Relaxed structures: P41212 MgAs4(101) on I4/mmm Sr3Ti2O7(001)

1 cell of MgAs4(101) on 6 of Sr3Ti2O7(001), with [010] along [1-10]; the film is strained by +2.0% and −1.3% in the plane and −0.4% along its normal. The learned potential PET-MAD placed the film on the substrate, for up to three pairs of terminations. DFT then relaxed up to 6 Å on each side of the interface, with the rest of the substrate held and the rest of the film rigid, and the same atoms of each slab alone.

The interface (80 As, 20 Mg, 84 O, 36 Sr and 24 Ti atoms), relaxed in r2SCAN+rVV10:
244
Lattice="3.896 3.896 0 -11.6881 11.6881 0 0 0 60.48" pbc="T T F"
O -0.004 3.893 7.745
O 3.892 3.893 7.745
O -3.9 7.789 7.745
O -0.004 7.789 7.745
O -7.796 11.685 7.745
O -3.9 11.685 7.745
Sr -1.94 1.952 7.945
Sr -5.836 5.848 7.945
Sr -1.94 5.848 7.945
Sr -9.732 9.744 7.945
Sr -5.836 9.744 7.945
Sr -9.732 13.64 7.945
O -0.001 1.946 9.693
Ti -3.891 3.898 9.654
O -1.949 3.894 9.693
Ti 0.005 3.898 9.654
O 1.947 3.894 9.693
O -3.897 5.842 9.693
O -0.001 5.842 9.693
Ti -7.787 7.794 9.654
O -5.845 7.79 9.693
Ti -3.891 7.794 9.654
O -1.949 7.79 9.693
O -7.793 9.738 9.693
O -3.897 9.738 9.693
Ti -11.683 11.69 9.654
O -9.741 11.686 9.693
Ti -7.787 11.69 9.654
O -5.845 11.686 9.693
O -7.793 13.634 9.693
Sr -1.943 1.949 11.676
O -0.002 3.894 11.661
O 3.894 3.894 11.661
Sr -5.839 5.845 11.676
Sr -1.943 5.845 11.676
O -3.898 7.79 11.661
O -0.002 7.79 11.661
Sr -9.735 9.741 11.676
Sr -5.839 9.741 11.676
O -7.794 11.686 11.661
O -3.898 11.686 11.661
Sr -9.735 13.637 11.676
Ti 0 0 13.63
O 0 1.948 13.601
Ti -3.896 3.896 13.63
O -1.948 3.896 13.601
Ti 0 3.896 13.63
O 1.948 3.896 13.601
O -3.896 5.844 13.601
O 0 5.844 13.601
Ti -7.792 7.792 13.63
O -5.844 7.792 13.601
Ti -3.896 7.792 13.63
O -1.948 7.792 13.601
O -7.792 9.74 13.601
O -3.896 9.74 13.601
O -9.74 11.688 13.601
Ti -7.792 11.688 13.63
O -5.844 11.688 13.601
O -7.792 13.636 13.601
Sr -1.948 1.948 15.399
Sr 1.948 1.948 15.399
Sr -5.844 5.844 15.399
Sr -1.948 5.844 15.399
Sr -9.74 9.74 15.399
Sr -5.844 9.74 15.399
O 0 0 15.587
O -3.896 3.896 15.587
O 0 3.896 15.587
O -7.792 7.792 15.587
O -3.896 7.792 15.587
O -7.792 11.688 15.587
O -1.948 1.948 17.874
O 1.948 1.948 17.874
O -5.844 5.844 17.874
O -1.948 5.844 17.874
O -9.74 9.74 17.874
O -5.844 9.74 17.874
Sr 0 0 18.062
Sr -3.896 3.896 18.062
Sr 0 3.896 18.062
Sr -7.792 7.792 18.062
Sr -3.896 7.792 18.062
Sr -7.792 11.688 18.062
Ti -1.948 1.948 19.83
Ti 1.948 1.948 19.83
Ti -5.844 5.844 19.83
Ti -1.948 5.844 19.83
Ti -9.74 9.74 19.83
Ti -5.844 9.74 19.83
O 0 1.948 19.86
O -1.948 3.896 19.86
O 1.948 3.896 19.86
O -3.896 5.844 19.86
O 0 5.844 19.86
O -5.844 7.792 19.86
O -1.948 7.792 19.86
O -7.792 9.74 19.86
O -3.896 9.74 19.86
O -9.74 11.688 19.86
O -5.844 11.688 19.86
O -7.792 13.636 19.86
Sr -0.011 0.028 21.8
O -1.937 1.95 21.803
O 1.922 1.955 21.8
Sr -3.885 3.894 21.805
Sr -0.006 3.906 21.797
O -1.954 5.849 21.797
O -5.854 5.878 21.804
Sr -7.774 7.787 21.797
Sr -3.852 7.76 21.803
O -9.687 9.729 21.793
O -5.86 9.722 21.837
Sr -7.814 11.72 21.787
Ti -5.811 9.743 23.723
O -9.765 11.698 23.748
O -7.789 13.609 23.665
Ti -1.953 1.971 23.828
O 0.014 2.014 23.802
Ti 1.953 1.989 23.798
O -2.02 3.905 23.763
O 2.013 3.905 23.779
Ti -5.812 5.833 23.832
Ti -1.93 5.843 23.82
O -0.003 5.772 23.766
O -3.895 5.925 23.765
O -5.886 7.821 23.84
O -1.873 7.799 23.751
O -3.899 9.699 23.763
Ti -9.741 9.77 23.791
O -5.785 11.673 23.756
O -7.763 9.783 23.856
Sr -7.784 11.767 25.449
Sr -7.797 7.805 25.516
Sr -3.877 3.899 25.636
Sr 0.014 3.899 25.589
Sr -3.849 7.78 25.575
Sr -11.66 11.711 25.557
O -1.976 1.986 25.697
O -1.97 5.862 25.706
O -1.969 9.699 25.706
O -9.656 13.637 25.728
O -5.983 13.602 25.657
O -5.696 9.807 25.892
Mg -5.918 9.828 27.775
As -8.342 10.709 28.283
As -0.445 5.608 28.587
As 3.039 4.318 28.732
As -5.605 7.306 28.756
Mg -8.482 13.293 28.933
As -4.05 11.169 29.402
As -2.459 4.962 29.632
As -2.363 7.348 30.035
As 1.189 4.86 30.175
As 0.892 1.091 30.26
As -8.324 9.541 30.341
As -4.667 7.691 30.944
As -6.741 13.041 30.906
As -4.344 10.026 31.534
As 0.339 3.034 31.575
Mg -2.323 3.366 31.845
As -1.118 7.671 32.133
As -11.085 11.181 32.116
Mg -6.759 10.869 32.456
Mg -5.951 6.168 33.046
As -9.118 11.886 33.312
As -1.802 5.759 33.479
Mg 2.108 2.831 33.663
As 1.749 5.52 33.91
As -6.823 8.62 33.903
As -5.275 12.284 34.513
As -3.802 6.226 34.775
As -3.481 8.579 35.226
As -0.28 2.325 35.311
As -0.153 6.084 35.294
As -9.481 10.678 35.37
As -7.945 14.265 35.817
As -5.777 8.888 36.078
As -0.866 4.222 36.692
As -5.533 11.231 36.685
Mg -3.543 4.587 36.931
As -0.613 0.675 37.12
As -2.297 8.912 37.323
Mg -7.98 12.095 37.475
Mg -7.173 7.389 38.208
As 1.341 1.389 38.365
As -3.018 6.975 38.572
Mg 0.891 4.048 38.756
As 0.533 6.736 39.003
As -8.039 9.836 38.996
As -6.491 13.501 39.606
As -5.018 7.442 39.868
As -4.697 9.795 40.319
As -1.497 3.542 40.404
As -1.369 7.301 40.388
As -10.697 11.895 40.463
As 2.527 3.793 40.91
As -6.994 10.104 41.171
As -2.082 5.439 41.785
As -6.75 12.447 41.778
Mg -4.759 5.803 42.024
As -1.829 1.891 42.213
As -3.514 10.129 42.417
Mg -9.197 13.311 42.568
Mg -8.389 8.606 43.302
As 0.125 2.606 43.459
As -4.234 8.191 43.665
Mg -0.325 5.264 43.85
As -0.684 7.952 44.096
As -9.256 11.053 44.09
As -7.708 14.717 44.7
As -6.235 8.659 44.962
As -5.914 11.012 45.412
As -2.713 4.758 45.497
As -2.585 8.517 45.481
As -0.226 1.423 45.556
As 1.31 5.01 46.003
As -8.21 11.321 46.264
As -3.298 6.655 46.879
As -7.966 13.664 46.872
Mg -5.975 7.02 47.117
As -3.045 3.107 47.306
As -4.73 11.345 47.51
Mg 1.29 2.894 47.703
Mg -9.654 9.829 48.381
As -1.116 3.818 48.58
As -5.457 9.37 48.666
Mg -1.532 6.423 48.951
As -10.418 12.305 49.164
As -1.963 9.124 49.29
As 2.82 4.289 49.824
As -7.453 9.94 49.852
As -3.93 6.11 50.572
As -3.95 9.674 50.582
As -6.888 12.188 50.583
As -1.345 2.677 50.709
As 0.209 6.068 51.126
As -9.227 12.627 51.269
As -0.984 7.993 51.606
Mg -7.325 8.198 51.779
As 2.507 3.247 52.01
As -4.624 7.871 52.084
Mg -10.513 10.626 52.495
As -5.852 12.114 52.798

The strained slab of P41212 MgAs4(101) alone (80 As and 20 Mg atoms), relaxed in r2SCAN+rVV10:
100
Lattice="3.896 3.896 0 -11.6881 11.6881 0 0 0 38.4" pbc="T T F"
As -8.335 10.811 6.769
Mg -5.876 10.143 7.047
As 3.045 4.288 7.47
As -5.477 7.568 7.541
Mg -8.309 13.252 7.764
As -0.7 4.072 7.962
As -3.893 11.414 8.29
As -2.687 5.219 8.418
As -2.17 7.551 8.872
As 0.936 1.092 8.992
As 1.304 5.015 8.975
As -8.268 9.838 9.005
As -4.461 7.878 9.727
As -6.612 13.172 9.742
As 0.343 3.1 10.254
As -4.242 10.224 10.389
Mg -2.343 3.562 10.662
As -11.062 11.285 10.918
As -1.054 7.829 11.016
Mg -6.715 10.979 11.226
Mg -5.862 6.343 11.856
As -9.094 12.027 12.093
As -1.75 5.889 12.282
Mg 2.159 2.962 12.466
As 1.801 5.65 12.713
As -6.771 8.751 12.706
As -5.223 12.415 13.316
As -3.75 6.356 13.578
As -3.429 8.709 14.029
As -0.229 2.456 14.114
As -0.101 6.215 14.097
As -9.43 10.809 14.173
As -7.893 14.396 14.62
As -5.726 9.019 14.881
As -0.814 4.353 15.495
As -5.482 11.362 15.488
Mg -3.491 4.718 15.734
As -0.561 0.805 15.923
As -2.246 9.043 16.127
Mg -7.929 12.225 16.278
Mg -7.121 7.52 17.011
As 1.393 1.52 17.168
As -2.966 7.106 17.375
Mg 0.943 4.178 17.56
As 0.585 6.867 17.806
As -7.988 9.967 17.799
As -6.44 13.631 18.409
As -4.967 7.573 18.672
As -4.646 9.926 19.122
As -1.445 3.672 19.207
As -1.317 7.431 19.191
As -10.646 12.026 19.266
As 2.578 3.924 19.713
As -6.942 10.235 19.974
As -2.03 5.569 20.588
As -6.698 12.578 20.582
Mg -4.707 5.934 20.827
As -1.777 2.022 21.016
As -3.462 10.259 21.22
Mg -9.145 13.441 21.371
Mg -8.338 8.736 22.105
As 0.176 2.736 22.262
As -4.183 8.322 22.468
Mg -0.273 5.394 22.653
As -0.632 8.083 22.899
As -9.204 11.184 22.893
As -7.656 14.848 23.503
As -6.183 8.789 23.765
As -5.862 11.142 24.215
As -2.661 4.888 24.301
As -2.534 8.647 24.284
As -0.174 1.554 24.359
As 1.362 5.14 24.806
As -8.158 11.451 25.067
As -3.247 6.786 25.682
As -7.914 13.794 25.675
Mg -5.924 7.151 25.92
As -2.994 3.238 26.109
As -4.679 11.476 26.313
Mg 1.341 3.025 26.506
Mg -9.602 9.959 27.184
As -1.064 3.949 27.384
As -5.405 9.501 27.469
Mg -1.481 6.554 27.754
As -10.366 12.436 27.967
As -1.911 9.254 28.093
As 2.872 4.42 28.627
As -7.402 10.07 28.655
As -3.879 6.24 29.375
As -3.898 9.805 29.385
As -6.836 12.319 29.386
As -1.294 2.807 29.513
As 0.26 6.199 29.929
As -9.176 12.757 30.072
As -0.932 8.124 30.409
Mg -7.274 8.329 30.582
As 2.559 3.378 30.813
As -4.572 8.002 30.888
Mg -10.462 10.757 31.298
As -5.8 12.245 31.601

The interface (80 As, 20 Mg, 84 O, 36 Sr and 24 Ti atoms), relaxed in r2SCAN+rVV10:
244
Lattice="3.896 3.896 0 -11.6881 11.6881 0 0 0 60.48" pbc="T T F"
O -0.004 3.893 7.31
O 3.892 3.893 7.31
O -3.9 7.789 7.31
O -0.004 7.789 7.31
O -7.796 11.685 7.31
O -3.9 11.685 7.31
Sr -1.94 1.952 7.511
Sr -5.836 5.848 7.511
Sr -1.94 5.848 7.511
Sr -9.732 9.744 7.511
Sr -5.836 9.744 7.511
Sr -9.732 13.64 7.511
Ti -3.891 3.898 9.219
Ti 0.005 3.898 9.219
Ti -7.787 7.794 9.219
Ti -3.891 7.794 9.219
Ti -11.683 11.69 9.219
Ti -7.787 11.69 9.219
O -0.001 1.946 9.259
O -1.949 3.894 9.259
O 1.947 3.894 9.259
O -3.897 5.842 9.259
O -0.001 5.842 9.259
O -5.845 7.79 9.259
O -1.949 7.79 9.259
O -7.793 9.738 9.259
O -3.897 9.738 9.259
O -9.741 11.686 9.259
O -5.845 11.686 9.259
O -7.793 13.634 9.259
Sr -1.943 1.949 11.242
O -0.002 3.894 11.227
O 3.894 3.894 11.227
Sr -5.839 5.845 11.242
Sr -1.943 5.845 11.242
O -3.898 7.79 11.227
O -0.002 7.79 11.227
Sr -9.735 9.741 11.242
Sr -5.839 9.741 11.242
O -7.794 11.686 11.227
O -3.898 11.686 11.227
Sr -9.735 13.637 11.242
Ti 0 0 13.196
O 0 1.948 13.167
Ti -3.896 3.896 13.196
O -1.948 3.896 13.167
Ti 0 3.896 13.196
O 1.948 3.896 13.167
O -3.896 5.844 13.167
O 0 5.844 13.167
Ti -7.792 7.792 13.196
O -5.844 7.792 13.167
Ti -3.896 7.792 13.196
O -1.948 7.792 13.167
O -7.792 9.74 13.167
O -3.896 9.74 13.167
O -9.74 11.688 13.167
Ti -7.792 11.688 13.196
O -5.844 11.688 13.167
O -7.792 13.636 13.167
Sr -1.948 1.948 14.964
Sr 1.948 1.948 14.964
Sr -5.844 5.844 14.964
Sr -1.948 5.844 14.964
Sr -9.74 9.74 14.964
Sr -5.844 9.74 14.964
O 0 0 15.153
O -3.896 3.896 15.153
O 0 3.896 15.153
O -7.792 7.792 15.153
O -3.896 7.792 15.153
O -7.792 11.688 15.153
O -1.948 1.948 17.439
O 1.948 1.948 17.439
O -5.844 5.844 17.439
O -1.948 5.844 17.439
O -9.74 9.74 17.439
O -5.844 9.74 17.439
Sr 0 0 17.628
Sr -3.896 3.896 17.628
Sr 0 3.896 17.628
Sr -7.792 7.792 17.628
Sr -3.896 7.792 17.628
Sr -7.792 11.688 17.628
Ti -1.948 1.948 19.396
O 0 1.948 19.425
Ti 1.948 1.948 19.396
O -1.948 3.896 19.425
O 1.948 3.896 19.425
Ti -5.844 5.844 19.396
O -3.896 5.844 19.425
Ti -1.948 5.844 19.396
O 0 5.844 19.425
O -5.844 7.792 19.425
O -1.948 7.792 19.425
Ti -9.74 9.74 19.396
O -7.792 9.74 19.425
Ti -5.844 9.74 19.396
O -3.896 9.74 19.425
O -9.74 11.688 19.425
O -5.844 11.688 19.425
O -7.792 13.636 19.425
Sr 0.008 0.007 21.343
O 1.953 1.965 21.337
Sr -3.929 3.938 21.375
Sr -0.018 3.921 21.364
O -5.844 5.846 21.361
O -1.929 5.818 21.373
O 1.904 5.87 21.393
Sr -7.758 7.758 21.372
Sr -3.891 7.795 21.38
O -5.851 9.773 21.372
Sr -7.762 11.673 21.364
O -5.843 13.592 21.389
O -9.751 11.679 23.232
Ti -1.974 1.975 23.291
O -0.041 2.011 23.262
O 1.975 3.914 23.315
O -3.895 5.915 23.341
O -5.906 7.793 23.313
O -1.883 7.805 23.32
Ti -9.696 9.741 23.299
O -3.896 9.69 23.339
O -7.795 9.792 23.347
Ti -9.722 13.648 23.334
O -2.016 3.882 23.416
O 0.012 5.782 23.389
Ti -5.832 5.85 23.399
Ti -1.956 5.873 23.422
Ti -5.817 9.721 23.411
O -5.795 11.711 23.42
O -7.772 13.612 23.353
Sr 0.022 0.073 24.943
Sr 0.013 3.85 25.108
Sr -7.789 11.71 25.108
O 1.816 1.871 25.157
Sr -3.911 3.924 25.217
Sr -7.76 7.779 25.186
Sr -3.878 7.801 25.208
O -5.855 5.861 25.279
O -1.95 5.911 25.267
O -5.843 9.675 25.276
O -9.674 9.856 25.383
O 1.981 5.794 25.474
Mg -10.043 10.05 27.261
Mg 2.013 5.54 27.426
As 3.073 3.115 27.707
As -9.347 12.565 28.141
As -2.843 3.912 28.346
As -5.915 11.7 28.562
As -1.3 7.375 28.869
As 0.226 1.282 29.26
As 0.557 3.74 29.65
As -7.912 8.816 29.79
As -5.527 5.674 29.862
As -7.725 12.557 29.956
As -3.879 9.222 30.255
As -1.77 3.899 30.504
As -1.555 6.257 31.054
As -8.599 10.678 31.197
Mg -7.359 15.099 31.377
As -4.368 11.164 31.642
As 1.694 3.905 31.795
Mg -3.986 6.995 31.946
Mg 0.709 6.259 32.632
As -6.32 8.025 32.853
As 0.99 1.915 33.032
Mg -6.788 10.675 33.217
As -4.031 4.776 33.457
As -7.147 13.364 33.463
As -2.483 8.44 34.067
As -1.01 2.382 34.329
As -0.689 4.735 34.78
As -9.049 13.928 34.848
As -6.689 6.834 34.923
As -9.176 10.169 34.865
As -5.153 10.421 35.371
As -2.985 5.044 35.631
As -2.741 7.387 36.239
As -9.762 12.066 36.246
Mg 3.145 4.639 36.484
As -5.613 12.415 36.673
As 0.495 5.068 36.877
Mg -5.188 8.25 37.029
Mg -0.485 7.441 37.762
As -7.555 9.233 37.919
As -0.226 3.131 38.126
Mg -8.005 11.891 38.31
As -5.247 5.992 38.55
As -8.363 14.58 38.557
As -3.699 9.656 39.16
As -2.226 3.598 39.422
As 1.423 3.456 39.941
As -1.905 5.951 39.873
As -7.905 8.051 40.017
As -10.393 11.386 39.958
As -6.369 11.637 40.464
As -4.202 6.26 40.725
As 0.71 1.595 41.339
As -3.958 8.603 41.332
Mg 1.929 5.855 41.578
As -6.829 13.631 41.767
As -0.722 6.285 41.971
Mg -6.405 9.467 42.122
Mg -1.701 8.658 42.855
As -8.771 10.45 43.012
As -1.442 4.347 43.219
Mg -9.221 13.108 43.404
As -6.464 7.209 43.643
As 2.108 4.108 43.65
As -4.916 10.873 44.254
As -3.443 4.814 44.516
As 0.207 4.673 45.035
As -3.122 7.167 44.966
As 0.079 0.914 45.051
As -9.122 9.267 45.11
As -7.586 12.854 45.557
As -5.418 7.477 45.818
As -0.506 2.811 46.433
As -5.174 9.82 46.426
Mg 0.713 7.072 46.671
As -8.045 14.848 46.86
As -1.938 7.501 47.064
Mg -7.614 10.635 47.231
Mg -2.972 9.846 47.975
As -9.972 11.68 48.03
As -2.649 5.56 48.307
Mg 1.225 2.675 48.489
As 0.892 5.351 48.772
As -7.693 8.369 48.762
As -6.149 12 49.317
As -4.623 6.142 49.551
As -4.32 8.398 49.968
As -10.339 10.407 50.044
As -1.113 2.183 50.11
As -1.022 5.966 50.141
As -8.767 14.125 50.56
As -6.54 8.685 50.912
As -1.754 4.069 51.503
As -6.371 11.033 51.532
Mg -8.922 11.828 51.834
As 2.761 4.407 51.969
Mg 0.47 3.272 52.653
As 0.749 0.823 53.401

The strained slab of P41212 MgAs4(101) alone (80 As and 20 Mg atoms), relaxed in r2SCAN+rVV10:
100
Lattice="3.896 3.896 0 -11.6881 11.6881 0 0 0 40.32" pbc="T T F"
As 2.536 2.93 6.631
Mg -6.699 14.373 7.405
As -9.469 12.766 8.112
Mg 1.899 4.992 8.173
As -2.859 3.664 8.517
As -5.925 12.136 8.572
As -1.326 7.306 9.118
As 0.256 1.278 9.538
As -7.92 9.036 9.918
As 0.453 3.604 10.022
As -7.796 12.809 9.964
As -3.935 9.381 10.354
As -1.649 9.385 10.376
As -1.871 3.858 10.72
As -1.609 6.228 11.311
As -8.53 10.925 11.323
Mg -11.201 11.261 11.601
As -4.404 11.342 11.765
As 1.7 3.954 12.057
Mg -3.971 7.106 12.179
Mg 0.669 6.298 12.871
As -6.341 8.11 13.03
As 0.978 1.986 13.244
Mg -6.8 10.746 13.429
As -4.043 4.847 13.668
As -7.159 13.435 13.675
As -2.495 8.511 14.278
As -1.022 2.453 14.54
As -0.701 4.806 14.991
As -6.701 6.905 15.135
As -9.188 10.24 15.076
As -9.061 13.999 15.06
As -5.165 10.492 15.582
As -2.997 5.115 15.843
As -2.753 7.458 16.451
As -9.774 12.137 16.458
Mg -0.763 0.814 16.696
As -5.625 12.486 16.885
As 0.483 5.139 17.089
Mg -5.2 8.321 17.24
Mg -0.497 7.512 17.974
As -7.567 9.304 18.131
As -0.238 3.202 18.337
Mg -8.017 11.962 18.522
As -5.259 6.063 18.762
As -8.375 14.651 18.768
As -3.711 9.727 19.372
As -2.238 3.669 19.634
As -1.917 6.022 20.084
As 1.411 3.527 20.153
As -7.918 8.122 20.228
As -10.405 11.457 20.17
As -6.381 11.708 20.676
As -4.213 6.331 20.936
As -3.97 8.674 21.544
As 0.698 1.665 21.551
Mg -1.979 2.03 21.789
As -6.841 13.702 21.978
As -0.734 6.356 22.182
Mg -6.417 9.538 22.334
Mg -1.713 8.729 23.067
As -8.783 10.521 23.224
As -1.454 4.418 23.431
Mg -9.233 13.179 23.615
As 2.096 4.179 23.862
As -6.476 7.28 23.855
As -4.928 10.944 24.465
As -3.455 4.885 24.727
As 0.195 4.744 25.246
As -3.134 7.238 25.178
As 0.067 0.985 25.263
As -9.134 9.338 25.322
As -7.598 12.925 25.769
As -5.43 7.548 26.03
As -0.518 2.882 26.644
As -5.186 9.891 26.637
Mg -3.195 3.247 26.883
As -8.057 14.919 27.072
As -1.95 7.572 27.276
Mg -7.626 10.706 27.442
Mg -2.984 9.917 28.186
As -9.984 11.751 28.242
As -2.66 5.631 28.519
Mg 1.213 2.746 28.701
As 0.88 5.421 28.983
As -7.705 8.44 28.974
As -6.16 12.071 29.529
As -4.635 6.213 29.763
As -4.332 8.469 30.18
As -1.125 2.254 30.322
As -10.351 10.478 30.256
As -1.034 6.037 30.353
As -8.779 14.196 30.772
As -6.552 8.757 31.124
As -1.766 4.141 31.715
As -6.383 11.104 31.743
Mg -8.934 11.899 32.046
As 2.749 4.478 32.181
Mg 0.458 3.342 32.865
As 0.737 0.894 33.613

The interface (80 As, 20 Mg, 84 O, 36 Sr and 24 Ti atoms), relaxed in r2SCAN+rVV10:
244
Lattice="3.896 3.896 0 -11.6881 11.6881 0 0 0 60.48" pbc="T T F"
O -0.004 3.893 7.594
O 3.892 3.893 7.594
O -3.9 7.789 7.594
O -0.004 7.789 7.594
O -7.796 11.685 7.594
O -3.9 11.685 7.594
Sr -1.94 1.952 7.794
Sr -5.836 5.848 7.794
Sr -1.94 5.848 7.794
Sr -9.732 9.744 7.794
Sr -5.836 9.744 7.794
Sr -9.732 13.64 7.794
O -0.001 1.946 9.543
Ti -3.891 3.898 9.503
O -1.949 3.894 9.543
Ti 0.005 3.898 9.503
O 1.947 3.894 9.543
O -3.897 5.842 9.543
O -0.001 5.842 9.543
Ti -7.787 7.794 9.503
O -5.845 7.79 9.543
Ti -3.891 7.794 9.503
O -1.949 7.79 9.543
O -7.793 9.738 9.543
O -3.897 9.738 9.543
Ti -11.683 11.69 9.503
O -9.741 11.686 9.543
Ti -7.787 11.69 9.503
O -5.845 11.686 9.543
O -7.793 13.634 9.543
Sr -1.943 1.949 11.525
O -0.002 3.894 11.511
O 3.894 3.894 11.511
Sr -5.839 5.845 11.525
Sr -1.943 5.845 11.525
O -3.898 7.79 11.511
O -0.002 7.79 11.511
Sr -9.735 9.741 11.525
Sr -5.839 9.741 11.525
O -7.794 11.686 11.511
O -3.898 11.686 11.511
Sr -9.735 13.637 11.525
Ti 0 0 13.48
O 0 1.948 13.451
Ti -3.896 3.896 13.48
O -1.948 3.896 13.451
Ti 0 3.896 13.48
O 1.948 3.896 13.451
O -3.896 5.844 13.451
O 0 5.844 13.451
Ti -7.792 7.792 13.48
O -5.844 7.792 13.451
Ti -3.896 7.792 13.48
O -1.948 7.792 13.451
O -7.792 9.74 13.451
O -3.896 9.74 13.451
O -9.74 11.688 13.451
Ti -7.792 11.688 13.48
O -5.844 11.688 13.451
O -7.792 13.636 13.451
Sr -1.948 1.948 15.248
Sr 1.948 1.948 15.248
Sr -5.844 5.844 15.248
Sr -1.948 5.844 15.248
Sr -9.74 9.74 15.248
Sr -5.844 9.74 15.248
O 0 0 15.437
O -3.896 3.896 15.437
O 0 3.896 15.437
O -7.792 7.792 15.437
O -3.896 7.792 15.437
O -7.792 11.688 15.437
O -1.948 1.948 17.723
O 1.948 1.948 17.723
O -5.844 5.844 17.723
O -1.948 5.844 17.723
O -9.74 9.74 17.723
O -5.844 9.74 17.723
Sr 0 0 17.912
Sr -3.896 3.896 17.912
Sr 0 3.896 17.912
Sr -7.792 7.792 17.912
Sr -3.896 7.792 17.912
Sr -7.792 11.688 17.912
Ti -1.948 1.948 19.68
O 0 1.948 19.709
Ti 1.948 1.948 19.68
O -1.948 3.896 19.709
O 1.948 3.896 19.709
Ti -5.844 5.844 19.68
O -3.896 5.844 19.709
Ti -1.948 5.844 19.68
O 0 5.844 19.709
O -5.844 7.792 19.709
O -1.948 7.792 19.709
Ti -9.74 9.74 19.68
O -7.792 9.74 19.709
Ti -5.844 9.74 19.68
O -3.896 9.74 19.709
O -9.74 11.688 19.709
O -5.844 11.688 19.709
O -7.792 13.636 19.709
O 1.934 1.951 21.643
O -1.95 5.847 21.637
O -5.827 13.616 21.638
O -1.933 1.953 21.656
Sr -3.839 3.846 21.667
Sr 0.012 3.88 21.651
Sr 3.88 3.91 21.657
O -5.869 5.896 21.674
Sr -3.859 7.774 21.653
O -5.823 9.695 21.69
Sr -7.833 11.72 21.662
Sr -3.943 11.719 21.655
Ti -5.816 5.859 23.549
O -0.006 2.001 23.643
O -1.99 3.89 23.646
O 1.994 3.897 23.62
O 0.018 5.796 23.583
O -3.889 5.907 23.603
O -1.89 7.829 23.588
O -7.788 9.727 23.61
Ti -5.875 9.732 23.611
O -9.781 11.688 23.593
O -5.868 11.655 23.611
O -7.801 13.607 23.592
Ti 1.934 1.96 23.679
Ti -1.907 5.819 23.664
Ti 1.961 5.816 23.692
O -5.864 7.788 23.711
O -3.901 9.729 23.674
Ti -5.89 13.667 23.655
Sr -4.055 11.713 25.346
Sr -3.755 7.792 25.374
Sr -7.836 11.726 25.446
Sr -3.864 3.886 25.468
Sr 0.003 3.875 25.458
O -1.874 5.884 25.51
O -9.739 9.743 25.509
Sr -11.658 11.659 25.547
O -9.738 13.633 25.543
O 1.926 5.792 25.605
O -1.892 9.643 25.602
O -5.887 9.76 25.73
As -5.813 6.585 27.28
Mg -6.118 9.421 27.643
As -2.403 8.445 28.404
As -2.846 4.323 28.62
As -7.413 11.563 28.557
As -9.782 11.274 29.04
Mg 1.361 5.667 29.201
As -4.44 8.897 29.62
As 1.575 1.934 29.724
As -4.102 11.287 29.961
As -1.03 4.926 30.106
As -4.642 4.851 30.158
As -0.545 1.316 30.736
As -6.402 11.692 30.744
As -10.017 10.165 31.247
As -1.507 6.855 31.487
Mg -4.201 7.271 31.77
As -1.195 3.286 31.954
Mg -8.71 14.509 31.978
As -6.854 7.685 32.087
Mg -7.813 10.089 32.902
As 0.782 4.045 33.125
As -3.625 9.618 33.33
Mg 0.284 6.691 33.514
As -3.97 5.484 33.761
As -8.646 12.48 33.754
As -10.994 12.248 34.364
As -5.626 10.086 34.626
As -5.872 6.048 35.145
As -5.304 12.439 35.077
As 0.383 2.85 35.221
As -2.104 6.185 35.162
As -1.977 2.541 35.668
As -7.601 12.748 35.929
As -2.689 8.082 36.543
As -7.357 15.091 36.536
Mg -5.366 8.447 36.782
As -2.436 4.535 36.971
As -8.017 8.876 37.175
Mg 1.884 4.266 37.326
Mg -8.996 11.249 38.059
As -0.482 5.249 38.216
As -4.841 10.835 38.423
Mg -0.932 7.907 38.608
As 1.825 2.008 38.847
As -5.187 6.7 38.854
As -0.523 1.776 39.457
As -6.842 11.302 39.719
As -7.088 7.264 40.239
As -6.521 13.655 40.17
As -0.833 4.067 40.314
As -3.32 7.402 40.255
As -3.193 3.757 40.761
As -8.817 13.964 41.022
As 3.115 4.619 41.63
As -3.905 9.299 41.636
Mg -6.582 9.663 41.875
As -3.652 5.751 42.064
As -9.233 10.093 42.268
Mg 0.668 5.483 42.419
Mg -10.213 12.466 43.153
As -1.699 6.466 43.31
As -6.058 12.051 43.516
Mg -2.148 9.124 43.701
As 0.609 3.225 43.941
As -6.403 7.916 43.947
As -1.739 2.993 44.551
As -8.058 12.518 44.813
As -8.305 8.481 45.332
As -4.536 8.618 45.349
As -7.737 14.871 45.264
As -2.049 5.283 45.407
As -4.409 4.974 45.855
As 1.655 3.493 46.115
As 1.899 5.836 46.723
As -5.122 10.515 46.73
Mg -7.799 10.88 46.968
As -4.869 6.967 47.157
As -10.45 11.309 47.361
Mg -0.565 6.643 47.531
Mg 0.099 1.913 48.335
As -2.966 7.621 48.528
As -7.228 13.24 48.522
Mg -3.38 10.399 48.74
As -0.548 4.407 49.083
As -7.525 9.2 49.102
As -2.895 3.951 49.606
As -9.261 13.891 49.652
As -9.527 9.696 50.38
As -5.634 10.067 50.41
As 2.946 4.383 50.469
As -3.357 6.159 50.465
As -5.747 6.558 51.001
As 0.667 4.567 51.25
Mg -8.656 12.023 51.251
As -2.95 3.028 51.86
Mg -1.586 7.289 52.041
As -6.15 11.853 51.983
As -5.294 8.616 52.343
As -2.958 9.251 52.916
